Relaxed structures: I4/mmm Pr2O2Te(103) on R3m BaTiO3(11-20)

2 cells of Pr2O2Te(103) on 3 of BaTiO3(11-20), with [010] along [1-10-1]; the film is strained by −1.9% and −4.7% in the plane and +3.3% along its normal. The learned potential PET-MAD placed the film on the substrate, for up to three pairs of terminations. DFT then relaxed up to 6 Å on each side of the interface, with the rest of the substrate held and the rest of the film rigid, and the same atoms of each slab alone.

The interface (21 Ba, 91 O, 28 Pr, 14 Te and 21 Ti atoms), relaxed in r2SCAN+rVV10:
175
Lattice="4.0016 0 0 0.046 16.9934 0 0 0 53.76" pbc="T T F"
O 1.975 4.232 6.509
O 1.99 9.896 6.509
O 2.006 15.561 6.509
Ba 3.998 5.642 7.541
Ba 4.013 11.307 7.541
Ba 4.028 16.971 7.541
O 3.96 2.667 7.684
O 3.976 8.331 7.684
O 3.991 13.996 7.684
Ti 2.004 3.031 7.764
Ti 2.02 8.695 7.764
Ti 2.035 14.36 7.764
O 1.957 1.244 9.024
O 1.973 6.909 9.024
O 1.988 12.573 9.024
O 1.97 4.158 9.175
O 1.986 9.822 9.175
O 2.001 15.487 9.175
Ti 2.058 0.079 10.482
Ba 4.006 2.823 10.539
O 3.941 5.612 10.486
Ti 2.073 5.744 10.482
Ba 4.021 8.488 10.539
O 3.956 11.277 10.486
Ti 2.089 11.408 10.482
Ba 4.037 14.152 10.539
O 3.971 16.941 10.486
O 1.961 1.338 11.903
O 1.969 4.17 11.939
O 1.977 7.002 11.903
O 1.984 9.834 11.939
O 1.992 12.666 11.903
O 2 15.499 11.939
O 3.941 2.771 13.334
Ti 2.047 2.886 13.334
Ba 4.014 5.661 13.334
O 3.957 8.436 13.334
Ti 2.062 8.551 13.334
Ba 4.03 11.325 13.334
O 3.972 14.1 13.334
Ti 2.077 14.215 13.334
Ba 4.045 16.99 13.334
O 1.969 4.17 14.73
O 1.984 9.834 14.73
O 2 15.499 14.73
O 1.961 1.338 14.765
O 1.977 7.002 14.765
O 1.992 12.666 14.765
Ti 2.039 0.054 16.161
Ba 4.007 2.829 16.161
O 3.949 5.604 16.161
Ti 2.054 5.718 16.161
Ba 4.022 8.493 16.161
O 3.964 11.268 16.161
Ti 2.07 11.383 16.161
Ba 4.037 14.157 16.161
O 3.979 16.933 16.161
O 1.961 1.338 17.557
O 1.969 4.17 17.592
O 1.977 7.002 17.557
O 1.984 9.834 17.592
O 1.992 12.666 17.557
O 2 15.499 17.592
O 3.941 2.771 18.988
Ti 2.047 2.886 18.988
Ba 4.014 5.661 18.988
O 3.957 8.436 18.988
Ti 2.062 8.551 18.988
Ba 4.03 11.325 18.988
O 3.972 14.1 18.988
Ti 2.077 14.215 18.988
Ba 4.045 16.99 18.988
O 1.963 4.17 20.366
O 1.977 7.024 20.4
O 1.989 9.879 20.363
O 1.986 12.677 20.415
O 2.001 15.474 20.4
O 1.956 1.34 20.49
Ba 0.025 8.437 21.709
Ti 2.12 11.36 21.741
Ti 2.066 5.619 21.82
O 3.939 5.586 21.783
O 3.947 11.304 21.789
Ba 0.04 14.185 21.818
Ti 2.021 0.071 21.921
Ba 4.003 2.802 21.898
O 3.974 16.945 21.886
O 1.978 9.877 23.097
O 1.969 4.17 23.183
O 1.972 6.948 23.196
O 1.994 12.678 23.227
O 1.956 1.302 23.361
O 1.977 15.577 23.354
O 3.962 8.371 24.395
Ti 2.058 8.602 24.371
Ba 4.015 5.738 24.573
Ti 2.079 13.928 24.596
Ba 4.023 16.885 24.613
O 3.955 14.177 24.689
O 3.915 2.763 24.838
Ba 4.028 11.181 24.828
Ti 2.075 3.025 24.908
O 2.011 4.637 25.74
O 1.971 9.612 25.805
O 1.954 12.875 26.033
O 1.933 2.202 26.718
O 3.973 10.948 27.389
Te 1.984 15.948 27.687
Pr 3.935 1.566 27.857
Pr 3.976 13.186 27.864
Pr 1.94 4.706 28.067
Te 3.954 7.264 28.112
Pr 1.972 10.08 28.092
O 3.941 3.662 28.709
O 1.973 12.313 28.831
O 3.975 13.69 30.245
O 1.947 5.047 30.397
Te 1.936 1.5 30.882
Pr 1.952 7.312 31.078
Te 3.963 10.013 31.139
Pr 1.973 12.736 31.052
Pr 3.977 15.828 31.064
Pr 3.946 4.186 31.152
O 3.952 6.381 31.902
O 1.976 14.954 31.866
O 1.954 7.771 33.395
O 3.978 16.268 33.395
Pr 3.938 1.508 34.148
Pr 1.96 10.005 34.148
Te 1.944 4.177 34.166
Pr 3.954 6.844 34.188
Te 3.968 12.674 34.166
Pr 1.976 15.341 34.188
O 1.936 0.585 34.946
O 3.96 9.082 34.946
O 3.939 1.942 36.46
O 1.961 10.438 36.46
Pr 3.945 4.175 37.213
Te 1.952 6.845 37.23
Pr 1.967 12.672 37.213
Te 3.975 15.341 37.23
Pr 1.937 1.015 37.253
Pr 3.961 9.512 37.253
O 1.944 3.252 38.01
O 3.967 11.749 38.01
O 3.946 4.609 39.524
O 1.968 13.106 39.524
Te 3.937 1.015 40.295
Pr 1.944 3.683 40.318
Pr 3.952 6.843 40.278
Te 1.959 9.512 40.295
Pr 3.968 12.179 40.318
Pr 1.975 15.339 40.278
O 1.951 5.92 41.075
O 3.975 14.417 41.075
O 3.953 7.262 42.604
O 1.976 15.759 42.604
Pr 1.937 0.983 43.311
Pr 3.961 9.479 43.311
Te 3.945 3.661 43.416
Pr 1.954 6.335 43.435
Te 1.967 12.158 43.416
Pr 3.977 14.831 43.435
O 3.935 0.087 44.148
O 1.957 8.584 44.148
O 1.937 1.398 45.675
O 3.96 9.894 45.675
Pr 3.939 0.457 46.443
Pr 1.961 8.953 46.443
Pr 1.945 3.567 46.51
Te 3.955 6.305 46.474
Pr 3.969 12.063 46.51
Te 1.977 14.802 46.474
O 3.94 2.664 47.245
O 1.962 11.161 47.245

The strained slab of I4/mmm Pr2O2Te(103) alone (28 O, 28 Pr and 14 Te atoms), relaxed in r2SCAN+rVV10:
70
Lattice="4.0016 0 0 0.046 16.9934 0 0 0 33.6" pbc="T T F"
O 1.946 2.47 6.764
O 3.97 10.966 6.764
Pr 3.946 1.572 7.529
Pr 1.969 10.069 7.529
Pr 1.948 4.655 7.634
Te 3.956 7.318 7.603
Pr 3.972 13.152 7.634
Te 1.978 15.815 7.603
O 3.949 3.725 8.382
O 1.971 12.222 8.382
O 1.95 5.046 9.908
O 3.973 13.543 9.908
Te 1.94 1.483 10.619
Pr 1.954 7.29 10.624
Te 3.963 9.98 10.619
Pr 3.977 15.786 10.624
Pr 3.95 4.163 10.717
Pr 1.972 12.66 10.717
O 3.954 6.375 11.453
O 1.976 14.871 11.453
O 1.955 7.739 12.962
O 3.979 16.235 12.962
Pr 3.939 1.476 13.715
Te 1.946 4.145 13.732
Pr 1.961 9.973 13.715
Te 3.97 12.642 13.732
Pr 3.955 6.812 13.755
Pr 1.977 15.309 13.755
O 1.938 0.553 14.512
O 3.961 9.05 14.512
O 3.94 1.909 16.026
O 1.962 10.406 16.026
Pr 1.938 0.983 16.82
Pr 3.946 4.143 16.779
Te 1.953 6.812 16.797
Pr 3.962 9.48 16.82
Pr 1.969 12.64 16.779
Te 3.977 15.309 16.797
O 1.945 3.22 17.577
O 3.969 11.717 17.577
O 3.947 4.577 19.091
O 1.97 13.074 19.091
Pr 3.954 6.811 19.844
Pr 1.976 15.307 19.844
Te 3.938 0.983 19.861
Pr 1.945 3.65 19.884
Te 1.96 9.48 19.861
Pr 3.969 12.147 19.884
O 1.952 5.888 20.641
O 3.976 14.384 20.641
O 3.955 7.23 22.17
O 1.977 15.726 22.17
Pr 1.938 0.95 22.878
Pr 3.962 9.447 22.878
Te 3.946 3.629 22.983
Pr 1.955 6.303 23.002
Te 1.968 12.126 22.983
Pr 3.979 14.799 23.002
O 3.936 0.055 23.714
O 1.959 8.552 23.714
O 1.938 1.365 25.242
O 3.962 9.862 25.242
Pr 3.94 0.424 26.009
Te 3.956 6.273 26.041
Pr 1.962 8.921 26.009
Te 1.979 14.77 26.041
Pr 1.946 3.534 26.076
Pr 3.97 12.031 26.076
O 3.941 2.632 26.812
O 1.963 11.129 26.812
